Relaxed surfaces of YAlFe2 (P63/mmc)

Miller indices refer to the conventional cell with roughly a = 5.3 Å, c = 16.3 Å. A slab's termination, or an adsorbate's site, needn't be the most stable one. Unless it was free, the lattice is the bulk crystal's, which may come from another functional.

A (11-24) slab (30 Al, 60 Fe and 30 Y atoms), relaxed in r2SCAN:
120
Lattice="9.0593 0 0 0 19.7626 0 0 0 26.4248" pbc="T T F"
Fe 7.512 2.423 7.876
Fe 1.547 12.304 7.877
Y 2.976 3.809 8.315
Y 6.083 13.689 8.316
Al 4.655 9.216 8.662
Al 7.543 9.24 8.733
Al 1.517 19.121 8.732
Al 4.405 19.097 8.662
Fe 5.272 1.766 8.849
Al 0 4.342 8.755
Y 1.569 9.331 8.773
Fe 3.788 11.647 8.849
Al 0 14.223 8.756
Y 7.491 19.212 8.773
Fe 0.707 1.813 8.901
Fe 3.657 6.822 8.945
Fe 8.536 6.823 8.909
Fe 8.352 11.695 8.902
Fe 0.523 16.705 8.909
Fe 5.401 16.702 8.945
Y 6.08 5.022 8.98
Y 2.979 14.903 8.98
Fe 3.01 1.125 9.829
Fe 6.049 11.006 9.829
Fe 1.537 6.116 9.906
Fe 7.521 15.997 9.906
Y 7.503 2.421 10.682
Y 1.556 12.302 10.682
Fe 5.257 0.422 10.949
Al 4.497 2.995 10.93
Fe 3.782 5.451 10.948
Fe 3.802 10.304 10.949
Al 4.562 12.876 10.931
Fe 5.277 15.332 10.948
Fe 0.767 0.487 10.965
Fe 8.237 5.47 10.995
Al 0.024 7.946 11.01
Y 6.029 7.935 11.03
Fe 8.292 10.368 10.965
Fe 0.822 15.351 10.995
Y 3.03 17.816 11.03
Al 9.035 17.827 11.009
Al 2.992 7.9 11.067
Al 6.067 17.78 11.067
Y 1.504 3.528 11.312
Y 7.556 13.409 11.313
Fe 6.032 4.777 12.061
Fe 1.532 9.663 12.113
Fe 3.027 14.658 12.061
Fe 7.527 19.544 12.112
Y 3.029 1.024 12.85
Y 6.03 10.905 12.851
Al 0 1.576 13.212
Fe 3.762 4.056 13.203
Fe 8.273 4.086 13.197
Y 1.464 6.516 13.212
Al 4.501 6.516 13.212
Al 7.51 6.516 13.212
Fe 8.273 8.947 13.228
Fe 3.762 8.976 13.222
Al 0 11.457 13.213
Fe 5.297 13.938 13.203
Fe 0.786 13.967 13.198
Al 1.549 16.398 13.212
Al 4.558 16.398 13.212
Y 7.595 16.398 13.212
Fe 0.786 18.828 13.227
Fe 5.297 18.857 13.221
Y 6.03 2.128 13.574
Y 3.029 12.009 13.575
Fe 1.532 3.37 14.312
Fe 7.527 13.251 14.313
Fe 6.032 8.256 14.364
Fe 3.027 18.137 14.363
Y 1.504 9.505 15.113
Y 7.556 19.386 15.112
Al 0.024 5.087 15.415
Al 2.992 5.133 15.358
Y 6.029 5.097 15.395
Fe 8.237 7.563 15.43
Y 3.03 14.979 15.395
Al 6.067 15.015 15.358
Al 9.035 14.968 15.416
Fe 0.822 17.444 15.43
Al 4.562 0.157 15.494
Fe 3.802 2.729 15.475
Fe 8.292 2.664 15.459
Fe 3.782 7.581 15.477
Al 4.497 10.038 15.495
Fe 0.767 12.546 15.46
Fe 5.257 12.611 15.476
Fe 5.277 17.463 15.477
Y 1.556 0.73 15.743
Y 7.503 10.611 15.743
Fe 1.537 6.917 16.518
Fe 7.521 16.799 16.519
Fe 6.049 2.027 16.596
Fe 3.01 11.908 16.596
Y 6.08 8.011 17.444
Y 2.979 17.892 17.444
Fe 8.352 1.338 17.523
Fe 3.657 6.211 17.48
Fe 8.536 6.209 17.515
Fe 0.707 11.219 17.524
Fe 0.523 16.091 17.516
Fe 5.401 16.093 17.48
Fe 3.788 1.385 17.576
Fe 5.272 11.267 17.575
Y 1.569 3.701 17.652
Al 7.543 3.793 17.692
Al 0 8.691 17.67
Y 7.491 13.583 17.652
Al 1.517 13.674 17.692
Al 0 18.572 17.669
Al 4.655 3.817 17.763
Al 4.405 13.698 17.763
Y 2.976 9.224 18.109
Y 6.083 19.106 18.109
Fe 1.547 0.728 18.548
Fe 7.512 10.61 18.549

A (0001) slab (12 Al, 24 Fe and 12 Y atoms), relaxed in r2SCAN:
48
Lattice="5.2304 0 0 0 9.0593 0 0 0 32.067" pbc="T T F"
Al 0 9.046 7.844
Y 2.615 1.655 8.264
Y 0 5.959 8.307
Fe 0 1.571 9.781
Fe 1.292 3.789 9.838
Fe 3.938 3.789 9.838
Fe 2.615 6.061 9.812
Fe 1.345 8.306 9.774
Fe 3.885 8.306 9.774
Al 0 0.007 11.832
Y 2.615 1.522 11.786
Y 0 6.037 11.812
Al 0 2.999 11.884
Al 2.615 4.536 11.885
Al 2.615 7.576 11.867
Fe 0 1.52 13.923
Fe 1.291 3.762 13.913
Fe 3.94 3.762 13.913
Fe 2.615 6.068 13.906
Fe 1.315 8.302 13.914
Fe 3.916 8.302 13.914
Y 2.615 1.513 15.363
Y 0 6.034 15.375
Al 2.615 4.531 16.029
Al 0 9.057 16.039
Y 0 3.015 16.704
Y 2.615 7.554 16.692
Fe 2.615 3.009 18.144
Fe 1.325 0.767 18.154
Fe 3.906 0.767 18.154
Fe 1.3 5.286 18.153
Fe 3.93 5.286 18.153
Fe 0 7.52 18.162
Al 2.615 1.531 20.183
Al 2.615 4.522 20.235
Al 0 6.013 20.2
Al 0 9.053 20.183
Y 0 3.008 20.28
Y 2.615 7.552 20.256
Fe 1.323 0.741 22.229
Fe 3.907 0.741 22.229
Fe 2.615 2.959 22.286
Fe 1.27 5.284 22.293
Fe 3.96 5.284 22.293
Fe 0 7.528 22.255
Y 0 2.875 23.803
Y 2.615 7.63 23.76
Al 2.615 4.543 24.223

A (10-12) slab (18 Al, 36 Fe and 18 Y atoms, net moment 1.3 μB), relaxed in r2SCAN with the first 24 atoms held:
72
Lattice="5.2304 0 0 0 19.0579 0 0 0 26.6393" pbc="T T F"
Y 2.615 4.372 11.635
Al 0 8.193 11.984
Y 2.615 17.722 11.984
Fe 0 5.666 12.312
Fe 1.29 10.365 12.311
Fe 3.94 10.365 12.311
Al 0 3.069 12.648
Al 2.615 12.598 12.648
Fe 0 0.472 12.984
Fe 1.29 14.832 12.985
Fe 3.94 14.832 12.985
Y 2.615 7.475 13.312
Al 0 17.004 13.312
Y 2.615 1.767 13.66
Fe 1.325 4.575 14.331
Fe 3.905 4.575 14.331
Fe 0 9.303 14.277
Y 0 12.465 14.292
Al 0 6.757 14.64
Al 2.615 16.286 14.64
Fe 1.29 18.468 14.95
Fe 3.94 18.468 14.95
Y 2.615 10.578 14.989
Fe 2.615 13.741 15.004
Y 0 6.875 7.643
Al 2.615 10.194 7.973
Y 0 1.004 8.198
Fe 2.615 7.74 8.524
Fe 1.301 12.383 8.463
Fe 3.93 12.383 8.463
Al 2.615 5.233 8.591
Al 0 14.719 8.568
Fe 2.615 2.578 9.134
Fe 1.201 16.951 9.092
Fe 4.029 16.951 9.092
Al 2.615 0.029 9.312
Y 0 9.793 9.428
Y 0 4.031 9.693
Y 2.615 14.637 10.201
Fe 1.252 6.749 10.279
Fe 3.978 6.749 10.279
Fe 2.615 11.441 10.287
Al 2.615 8.91 10.695
Al 0 18.46 10.69
Fe 1.305 1.574 10.923
Fe 3.925 1.574 10.923
Y 0 12.796 11.046
Fe 0 15.883 11.007
Y 0 2.154 15.615
Al 2.615 6.069 15.934
Y 0 15.596 16.005
Fe 2.615 3.568 16.298
Fe 1.301 8.217 16.3
Fe 3.93 8.217 16.3
Al 0 10.359 16.615
Al 2.615 0.876 16.67
Fe 1.287 12.626 16.912
Fe 3.944 12.626 16.912
Fe 2.615 17.314 16.958
Y 0 5.187 17.198
Al 2.615 14.701 17.404
Y 0 18.756 17.811
Fe 2.615 7.343 18.089
Fe 1.386 2.673 18.165
Fe 3.845 2.673 18.165
Y 2.615 10.42 18.419
Al 0 14.098 18.641
Al 2.615 4.892 18.67
Fe 0 11.607 18.716
Fe 1.251 16.345 18.731
Fe 3.979 16.345 18.731
Y 0 8.165 18.943

A (0001) slab (6 Al, 12 Fe and 6 Y atoms, net moment 0.9 μB), relaxed in r2SCAN with the first 9 atoms held:
24
Lattice="5.2304 0 0 -2.6152 4.5296 0 0 0 31.4027" pbc="T T F"
Fe 0 1.53 13.908
Fe -1.29 3.765 13.908
Fe 1.29 3.765 13.908
Y 2.615 1.51 15.369
Al 0 0 16.033
Y 0 3.02 16.698
Fe 1.325 0.765 18.159
Fe 3.905 0.765 18.159
Fe 2.615 3 18.159
Al 0 0 7.878
Y 2.615 1.51 8.209
Fe 0 1.543 9.804
Fe -1.279 3.758 9.804
Fe 1.279 3.758 9.804
Al 0 0 11.848
Y 2.615 1.51 11.76
Al 0 3.02 11.869
Al 0 0 20.218
Al 2.615 1.51 20.2
Y 0 3.02 20.259
Fe 1.328 0.767 22.285
Fe 3.903 0.767 22.285
Fe 2.615 2.997 22.285
Y 0 3.02 23.748

A (10-16) slab (30 Al, 60 Fe and 30 Y atoms), relaxed in r2SCAN:
120
Lattice="5.2304 0 0 0 31.9338 0 0 0 27.1915" pbc="T T F"
Al 0 2.524 7.694
Y 0 27.091 7.831
Fe 1.26 29.668 8.035
Fe 3.97 29.668 8.035
Fe 2.615 5.634 8.112
Fe 2.615 18.281 8.067
Al 0 17.281 8.365
Y 0 9.98 8.458
Y 2.615 1.192 8.565
Fe 1.28 12.482 8.807
Fe 3.951 12.482 8.807
Al 2.615 8.234 8.858
Y 0 6.592 9.031
Al 0 24.288 8.961
Fe 2.615 27.935 9.132
Fe 1.343 3.893 9.159
Fe 3.887 3.893 9.159
Al 0 31.619 9.172
Y 2.615 15.755 9.333
Fe 2.615 10.652 9.843
Y 0 21.232 9.784
Al 0 14.353 9.974
Fe 1.281 18.578 10.017
Fe 3.949 18.578 10.017
Al 2.615 30.408 9.997
Y 2.615 23.47 10.121
Fe 0 2.013 10.236
Fe 1.285 26.023 10.265
Fe 3.945 26.023 10.265
Al 2.615 13.065 10.826
Y 0 29.014 10.793
Y 2.615 6.077 11.036
Fe 1.258 8.742 10.982
Fe 3.972 8.742 10.982
Fe 0 16.68 10.995
Al 0 4.427 11.286
Al 2.615 20.424 11.258
Fe 1.289 0.13 11.37
Fe 3.941 0.13 11.37
Fe 0 24.039 11.456
Y 2.615 2.811 11.582
Y 0 11.744 11.562
Al 2.615 27.686 11.641
Fe 0 6.833 12.2
Fe 1.318 14.752 12.167
Fe 3.912 14.752 12.167
Y 2.615 17.478 12.341
Al 2.615 10.441 12.406
Al 0 26.43 12.417
Fe 2.615 30.069 12.535
Y 0 19.491 12.615
Fe 1.297 22.18 12.56
Fe 3.933 22.18 12.56
Al 0 9.191 13.181
Y 2.615 25.123 13.177
Fe 2.615 12.827 13.345
Y 0 2.173 13.433
Fe 1.324 4.862 13.444
Fe 3.907 4.862 13.444
Al 2.615 0.549 13.598
Al 0 16.515 13.597
Fe 2.615 20.204 13.85
Fe 1.324 28.169 13.751
Fe 3.907 28.169 13.751
Y 0 30.858 13.762
Y 2.615 7.908 14.018
Al 0 23.84 14.014
Fe 1.297 10.851 14.635
Fe 3.933 10.851 14.635
Y 0 13.54 14.58
Fe 2.615 2.962 14.66
Al 0 6.601 14.779
Al 2.615 22.59 14.788
Y 2.615 15.553 14.853
Fe 1.318 18.279 15.027
Fe 3.912 18.279 15.027
Fe 0 26.197 14.995
Al 2.615 5.345 15.554
Y 0 21.287 15.633
Y 2.615 30.22 15.613
Fe 0 8.992 15.739
Fe 1.289 0.968 15.826
Fe 3.941 0.968 15.826
Al 2.615 12.607 15.936
Al 0 28.604 15.909
Fe 0 16.351 16.199
Fe 1.258 24.288 16.213
Fe 3.972 24.288 16.213
Y 2.615 26.954 16.16
Y 0 4.017 16.403
Al 2.615 19.965 16.368
Fe 1.285 7.008 16.93
Fe 3.945 7.008 16.93
Fe 0 31.018 16.959
Y 2.615 9.561 17.073
Al 2.615 2.623 17.199
Fe 1.281 14.453 17.178
Fe 3.95 14.453 17.178
Al 0 18.678 17.22
Y 0 11.799 17.411
Fe 2.615 22.379 17.351
Y 2.615 17.276 17.861
Al 0 1.412 18.024
Fe 1.344 29.137 18.036
Fe 3.887 29.137 18.036
Fe 2.615 5.096 18.064
Al 0 8.743 18.234
Y 0 26.438 18.164
Al 2.615 24.796 18.337
Fe 1.28 20.549 18.387
Fe 3.951 20.549 18.387
Y 2.615 31.838 18.631
Y 0 23.051 18.736
Al 0 15.75 18.83
Fe 2.615 14.749 19.127
Fe 2.615 27.396 19.083
Fe 1.26 3.363 19.161
Fe 3.97 3.363 19.161
Y 0 5.94 19.364
Al 0 30.505 19.502

A (11-24) slab (30 Al, 60 Fe and 30 Y atoms), relaxed in r2SCAN with the first 46 atoms held:
120
Lattice="9.0593 0 0 0 19.7626 0 0 0 25.6516" pbc="T T F"
Fe 1.53 3.379 11.345
Fe 6.06 8.27 11.314
Fe 7.529 13.26 11.345
Fe 3 18.151 11.314
Y 1.51 9.509 12.088
Y 7.549 19.39 12.088
Al 4.53 0.191 12.439
Fe 3.765 2.696 12.44
Al 0 5.132 12.439
Al 3.02 5.132 12.439
Y 6.04 5.132 12.439
Fe 3.765 7.568 12.439
Fe 8.294 7.587 12.409
Al 4.53 10.073 12.439
Fe 5.295 12.577 12.44
Al 0 15.013 12.439
Y 3.02 15.013 12.439
Al 6.04 15.013 12.439
Fe 5.295 17.45 12.439
Fe 0.765 17.468 12.409
Fe 8.294 2.677 12.47
Fe 0.765 12.558 12.47
Y 1.51 0.755 12.791
Y 7.549 10.636 12.791
Fe 1.53 6.885 13.533
Fe 7.529 16.767 13.533
Fe 6.06 1.994 13.564
Fe 3 11.876 13.564
Y 6.04 8.125 14.306
Y 3.02 18.006 14.306
Fe 3.765 6.203 14.628
Fe 5.295 16.084 14.628
Fe 3.765 1.293 14.688
Fe 8.294 1.311 14.659
Y 1.51 3.748 14.658
Al 4.53 3.748 14.658
Al 7.549 3.748 14.658
Fe 8.294 6.184 14.657
Al 0 8.688 14.658
Fe 0.765 11.193 14.659
Fe 5.295 11.174 14.688
Al 1.51 13.629 14.658
Al 4.53 13.629 14.658
Y 7.549 13.629 14.658
Fe 0.765 16.065 14.657
Al 0 18.57 14.658
Y 7.502 2.447 7.589
Y 1.557 12.328 7.589
Al 0.149 7.75 7.897
Al 8.911 17.631 7.897
Al 4.563 2.96 8.018
Al 3.019 7.814 7.988
Y 6.103 7.857 8.017
Al 4.496 12.841 8.018
Y 2.956 17.739 8.017
Al 6.04 17.695 7.988
Fe 0.614 0.279 8.112
Fe 4.043 5.422 8.128
Fe 8.445 10.161 8.112
Fe 5.016 15.304 8.128
Fe 5.342 0.433 8.198
Fe 8.154 5.41 8.16
Fe 3.717 10.314 8.198
Fe 0.905 15.291 8.16
Y 1.528 3.8 8.278
Y 7.531 13.681 8.278
Fe 1.531 9.584 9.084
Fe 7.528 19.465 9.084
Fe 6.086 4.745 9.154
Fe 2.973 14.626 9.154
Y 2.98 1.058 9.857
Y 6.08 10.939 9.857
Al 9.043 1.622 10.173
Fe 3.704 4.058 10.221
Fe 8.322 4.058 10.202
Al 4.55 6.528 10.248
Fe 8.313 8.912 10.164
Fe 3.791 8.962 10.193
Al 0.016 11.503 10.173
Fe 0.737 13.939 10.202
Fe 5.355 13.939 10.221
Al 4.509 16.409 10.248
Fe 0.747 18.794 10.164
Fe 5.268 18.844 10.193
Al 7.546 6.501 10.287
Y 1.514 6.592 10.319
Al 1.513 16.382 10.287
Y 7.545 16.473 10.319
Y 6.034 2.154 10.576
Y 3.025 12.035 10.576
Y 3.019 9.235 14.939
Y 6.04 19.116 14.939
Fe 1.509 0.57 15.782
Fe 6.073 5.542 15.763
Fe 7.55 10.451 15.782
Fe 2.986 15.424 15.763
Y 1.553 6.811 16.585
Y 7.506 16.692 16.585
Fe 8.405 4.843 16.729
Fe 5.261 9.818 16.731
Fe 0.654 14.724 16.729
Fe 3.798 19.699 16.731
Fe 8.263 0 16.777
Fe 3.756 4.835 16.754
Fe 0.797 9.881 16.777
Fe 5.303 14.717 16.754
Al 2.98 2.338 16.922
Y 6.06 2.273 16.858
Al 4.552 7.29 16.894
Y 2.999 12.154 16.858
Al 6.08 12.219 16.922
Al 4.507 17.171 16.894
Al 0.095 2.352 16.95
Al 8.965 12.233 16.951
Y 7.517 7.834 17.319
Y 1.542 17.715 17.319
Fe 1.535 4.262 17.699
Fe 7.524 14.143 17.699
Fe 3.035 9.249 17.76
Fe 6.024 19.13 17.76

A (10-14) slab (24 Al, 48 Fe and 24 Y atoms), relaxed in r2SCAN:
96
Lattice="5.2304 0 0 0 24.6863 0 0 0 27.5558" pbc="T T F"
Y 0 8.854 7.838
Al 2.615 15.367 8.202
Y 2.615 3.301 8.325
Fe 1.229 6.137 8.346
Fe 4.001 6.137 8.346
Fe 1.275 24.609 8.284
Fe 3.956 24.609 8.284
Y 0 22.067 8.405
Fe 0 11.732 8.922
Al 0 14.355 8.937
Fe 2.615 17.735 8.909
Al 0 1.958 9.137
Al 2.615 20.402 9.12
Al 2.615 8.148 9.247
Y 0 18.73 9.517
Fe 2.615 22.974 9.608
Fe 0 4.462 9.674
Y 2.615 13.052 10.12
Al 2.615 0.852 10.174
Fe 1.291 10.098 10.22
Fe 3.94 10.098 10.22
Fe 1.317 16.135 10.205
Fe 3.913 16.135 10.205
Y 0 7.481 10.799
Y 2.615 5.484 10.855
Fe 1.249 21.287 11.083
Fe 3.981 21.287 11.083
Y 0 24.379 11.142
Fe 1.336 2.795 11.173
Fe 3.894 2.795 11.173
Al 0 11.976 11.377
Fe 0 14.472 11.655
Y 2.615 18.656 11.654
Fe 2.615 8.395 11.865
Al 2.615 23.235 12.13
Al 0 17.088 12.201
Al 0 4.767 12.292
Al 2.615 10.927 12.302
Fe 2.615 1.091 12.684
Fe 0 19.647 12.665
Y 2.615 15.494 12.766
Al 0 22.135 13.153
Fe 1.297 12.885 13.306
Fe 3.933 12.885 13.306
Fe 1.322 6.759 13.382
Fe 3.908 6.759 13.382
Y 0 9.799 13.381
Y 0 2.073 13.766
Y 2.615 4.079 13.788
Y 2.615 21.039 14.175
Fe 1.293 24.08 14.173
Fe 3.937 24.08 14.173
Fe 1.318 17.954 14.252
Fe 3.912 17.954 14.252
Al 2.615 8.703 14.403
Y 0 15.346 14.794
Fe 0 5.061 14.871
Fe 2.615 11.192 14.892
Al 2.615 1.385 15.263
Al 0 19.912 15.256
Al 0 7.603 15.426
Al 2.615 13.751 15.358
Fe 0 22.445 15.691
Y 0 12.182 15.903
Fe 2.615 16.367 15.903
Al 2.615 18.863 16.18
Fe 1.278 3.358 16.382
Fe 3.952 3.358 16.382
Y 2.615 6.459 16.413
Fe 1.366 9.551 16.473
Fe 3.865 9.551 16.473
Y 0 0.669 16.699
Y 2.615 23.359 16.756
Fe 1.325 20.742 17.336
Fe 3.906 20.742 17.336
Al 0 5.299 17.381
Fe 1.3 14.705 17.355
Fe 3.93 14.705 17.355
Y 0 17.789 17.439
Fe 2.615 1.69 17.881
Fe 0 7.864 17.948
Y 2.615 12.104 18.038
Al 0 22.692 18.308
Al 2.615 4.193 18.418
Al 0 10.435 18.436
Fe 0 13.104 18.648
Al 2.615 16.486 18.622
Fe 2.615 19.108 18.636
Fe 1.385 0.017 19.21
Fe 3.846 0.017 19.21
Y 0 2.85 19.232
Y 2.615 8.77 19.152
Fe 1.341 6.228 19.271
Fe 3.89 6.228 19.271
Al 0 15.473 19.355
Y 2.615 21.987 19.718

A (10-16) slab (30 Al, 60 Fe and 30 Y atoms), relaxed in r2SCAN:
120
Lattice="5.2304 0 0 0 31.9338 0 0 0 29.1024" pbc="T T F"
Fe 0 31.493 7.849
Al 0 2.066 8.543
Fe 0 14.302 8.689
Y 0 27.217 8.723
Fe 1.292 29.812 9.015
Fe 3.939 29.812 9.015
Y 2.615 0.816 9.293
Y 0 10.137 9.413
Al 0 16.787 9.398
Al 2.615 8.443 9.835
Y 0 6.672 9.904
Fe 1.32 12.649 9.866
Fe 3.91 12.649 9.866
Al 0 24.399 9.865
Fe 1.238 3.737 9.98
Fe 3.992 3.737 9.98
Y 2.615 15.488 10.141
Fe 2.615 27.963 10.112
Al 0 31.569 10.328
Y 0 21.315 10.726
Fe 1.241 18.472 10.805
Fe 3.989 18.472 10.805
Fe 2.615 10.754 10.893
Y 2.615 23.531 11.017
Al 2.615 30.322 11.096
Fe 0 1.977 11.169
Al 0 14.362 11.175
Fe 1.283 26.097 11.221
Fe 3.947 26.097 11.221
Y 0 28.963 11.811
Y 2.615 6.098 11.92
Fe 1.251 8.794 11.947
Fe 3.98 8.794 11.947
Al 2.615 13.036 11.968
Fe 0 16.7 11.985
Al 0 4.457 12.137
Al 2.615 20.38 12.059
Fe 1.296 0.082 12.412
Fe 3.935 0.082 12.412
Y 2.615 2.766 12.363
Fe 0 24.07 12.366
Y 0 11.72 12.614
Al 2.615 27.712 12.652
Fe 0 6.855 13.088
Y 2.615 17.418 13.161
Fe 1.337 14.731 13.27
Fe 3.894 14.731 13.27
Al 2.615 10.458 13.44
Fe 1.308 22.178 13.419
Fe 3.922 22.178 13.419
Al 0 26.419 13.418
Y 0 19.469 13.462
Fe 2.615 30.048 13.605
Y 2.615 25.134 14.138
Al 0 9.177 14.182
Y 0 2.199 14.299
Fe 1.334 4.892 14.304
Fe 3.897 4.892 14.304
Fe 2.615 12.832 14.459
Al 2.615 0.546 14.551
Al 0 16.513 14.553
Fe 2.615 20.194 14.646
Fe 1.334 28.135 14.797
Fe 3.897 28.135 14.797
Y 0 30.827 14.803
Al 0 23.85 14.921
Y 2.615 7.893 14.964
Fe 2.615 2.979 15.497
Y 0 13.557 15.642
Al 0 6.608 15.684
Fe 1.308 10.849 15.684
Fe 3.923 10.849 15.684
Al 2.615 22.568 15.663
Fe 1.337 18.296 15.835
Fe 3.894 18.296 15.835
Y 2.615 15.608 15.944
Fe 0 26.172 16.014
Al 2.615 5.315 16.45
Y 0 21.307 16.49
Fe 1.296 1.01 16.69
Fe 3.935 1.01 16.69
Fe 0 8.957 16.736
Y 2.615 30.261 16.738
Al 2.615 12.645 17.046
Al 0 28.57 16.965
Fe 0 16.326 17.121
Al 2.615 19.991 17.137
Fe 1.251 24.233 17.156
Fe 3.979 24.233 17.156
Y 2.615 26.929 17.182
Y 0 4.063 17.291
Fe 1.283 6.93 17.88
Fe 3.947 6.93 17.88
Al 0 18.665 17.93
Fe 0 31.05 17.933
Al 2.615 2.704 18.006
Y 2.615 9.495 18.085
Fe 2.615 22.274 18.211
Fe 1.241 14.554 18.3
Fe 3.989 14.554 18.3
Y 0 11.711 18.379
Al 0 1.458 18.774
Fe 2.615 5.064 18.99
Y 2.615 17.538 18.964
Fe 1.238 29.291 19.122
Fe 3.992 29.291 19.122
Al 0 8.627 19.237
Fe 1.32 20.378 19.239
Fe 3.911 20.378 19.239
Y 0 26.355 19.198
Al 2.615 24.584 19.267
Al 0 16.238 19.708
Y 0 22.891 19.69
Y 2.615 0.278 19.809
Fe 1.292 3.215 20.086
Fe 3.938 3.215 20.086
Y 0 5.81 20.378
Fe 0 18.723 20.415
Al 0 30.963 20.558
Fe 0 1.535 21.253

A (10-14) slab (24 Al, 48 Fe and 24 Y atoms), relaxed in r2SCAN:
96
Lattice="5.2304 0 0 0 24.6863 0 0 0 28.6317" pbc="T T F"
Fe 1.277 23.204 7.906
Fe 3.953 23.204 7.906
Y 2.615 1.89 7.953
Y 0 20.641 8.171
Al 0 0.591 8.685
Fe 1.362 9.77 8.875
Fe 3.868 9.77 8.875
Y 2.615 7.228 8.98
Fe 0 3.049 9.317
Fe 2.615 21.691 9.312
Al 0 5.706 9.725
Al 2.615 11.845 9.692
Al 0 18.148 9.823
Al 2.615 24.224 9.768
Fe 0 8.275 10.22
Y 2.615 4.203 10.346
Fe 2.615 14.19 10.432
Fe 1.319 1.512 10.687
Fe 3.911 1.512 10.687
Al 0 10.888 10.674
Fe 1.306 20.065 10.785
Fe 3.924 20.065 10.785
Y 0 23.066 10.763
Y 0 15.22 11.051
Y 2.615 17.421 11.077
Fe 1.355 6.614 11.709
Fe 3.875 6.614 11.709
Y 2.615 9.618 11.709
Fe 1.331 12.676 11.824
Fe 3.899 12.676 11.824
Al 2.615 21.985 11.823
Y 0 3.968 12.264
Fe 0 18.337 12.31
Fe 2.615 24.488 12.293
Al 2.615 2.365 12.782
Al 0 8.531 12.776
Al 2.615 14.772 12.814
Al 0 20.87 12.819
Y 0 0.827 13.315
Fe 2.615 4.944 13.272
Fe 0 11.032 13.275
Al 2.615 7.438 13.784
Fe 1.308 16.749 13.776
Fe 3.923 16.749 13.776
Y 2.615 19.72 13.767
Fe 1.314 22.848 13.805
Fe 3.917 22.848 13.805
Y 0 14.083 14.255
Y 2.615 12.018 14.377
Fe 1.302 3.254 14.827
Fe 3.929 3.254 14.827
Al 0 18.663 14.848
Y 0 6.381 14.864
Fe 1.307 9.352 14.856
Fe 3.923 9.352 14.856
Y 2.615 0.588 15.316
Fe 2.615 15.07 15.357
Fe 0 21.157 15.359
Al 2.615 5.231 15.813
Al 0 11.329 15.818
Al 0 23.736 15.85
Al 2.615 17.57 15.856
Fe 0 1.613 16.338
Fe 2.615 7.764 16.321
Y 2.615 22.134 16.367
Al 0 4.116 16.809
Fe 1.284 13.425 16.808
Fe 3.947 13.425 16.808
Y 0 16.483 16.923
Fe 1.26 19.487 16.923
Fe 3.971 19.487 16.923
Y 0 8.68 17.555
Y 2.615 10.881 17.58
Fe 1.309 6.036 17.846
Fe 3.921 6.036 17.846
Y 2.615 3.036 17.868
Fe 1.296 24.589 17.945
Fe 3.934 24.589 17.945
Al 2.615 15.213 17.958
Fe 0 11.912 18.2
Y 0 21.898 18.285
Fe 2.615 17.827 18.412
Al 2.615 7.953 18.809
Al 0 1.877 18.863
Al 0 14.257 18.94
Al 2.615 20.396 18.907
Fe 0 4.409 19.319
Fe 2.615 23.052 19.315
Y 0 18.873 19.652
Fe 1.253 16.332 19.757
Fe 3.978 16.332 19.757
Al 2.615 0.824 19.946
Y 2.615 5.46 20.46
Fe 1.338 2.896 20.725
Fe 3.893 2.896 20.725
Y 0 24.211 20.679

A (10-12) slab (18 Al, 36 Fe and 18 Y atoms), relaxed in r2SCAN:
72
Lattice="5.2304 0 0 0 19.0579 0 0 0 27.2554" pbc="T T F"
Al 0 3.54 7.587
Y 0 17.155 8.032
Fe 1.235 5.66 8.104
Fe 3.995 5.66 8.104
Fe 0 1.096 8.215
Y 2.615 8.758 8.519
Y 2.615 2.883 8.916
Al 0 12.45 8.898
Fe 1.237 14.66 9.39
Fe 3.994 14.66 9.39
Al 0 7.42 9.539
Fe 0 9.961 9.47
Al 2.615 16.889 9.631
Fe 1.3 0.032 9.962
Fe 3.931 0.032 9.962
Fe 0 4.728 9.97
Y 2.615 11.861 10.309
Al 0 2.232 10.385
Y 2.615 6.074 10.607
Fe 1.371 8.923 11.205
Fe 3.859 8.923 11.205
Fe 0 13.623 11.257
Y 0 16.792 11.286
Al 2.615 1.523 11.626
Al 0 11.095 11.651
Fe 1.299 3.697 11.995
Fe 3.932 3.697 11.995
Y 2.615 14.891 11.992
Fe 2.615 18.027 12.03
Y 0 6.537 12.572
Al 2.615 10.354 12.934
Y 0 0.806 12.994
Fe 2.615 7.825 13.262
Fe 1.335 12.527 13.287
Fe 3.895 12.527 13.287
Al 2.615 5.223 13.628
Al 0 14.752 13.627
Fe 2.615 2.621 13.993
Fe 1.335 16.976 13.967
Fe 3.895 16.976 13.967
Al 2.615 0.092 14.32
Y 0 9.641 14.261
Y 0 3.91 14.683
Fe 2.615 11.477 15.225
Fe 1.299 6.75 15.261
Fe 3.932 6.75 15.261
Y 2.615 14.612 15.262
Al 2.615 8.923 15.63
Al 0 18.408 15.603
Fe 1.371 1.522 16.048
Fe 3.859 1.522 16.048
Y 0 12.712 15.969
Fe 0 15.88 15.998
Y 2.615 4.372 16.648
Al 0 8.214 16.871
Y 2.615 17.642 16.944
Fe 0 5.718 17.285
Fe 1.3 10.414 17.295
Fe 3.931 10.414 17.295
Al 2.615 12.615 17.625
Al 0 3.026 17.716
Fe 0 0.485 17.783
Fe 1.237 14.844 17.864
Fe 3.994 14.844 17.864
Y 2.615 7.563 18.339
Al 0 17.054 18.356
Y 2.615 1.686 18.735
Fe 0 9.35 19.042
Fe 1.235 4.785 19.151
Fe 3.996 4.785 19.151
Y 0 12.35 19.224
Al 0 6.905 19.669
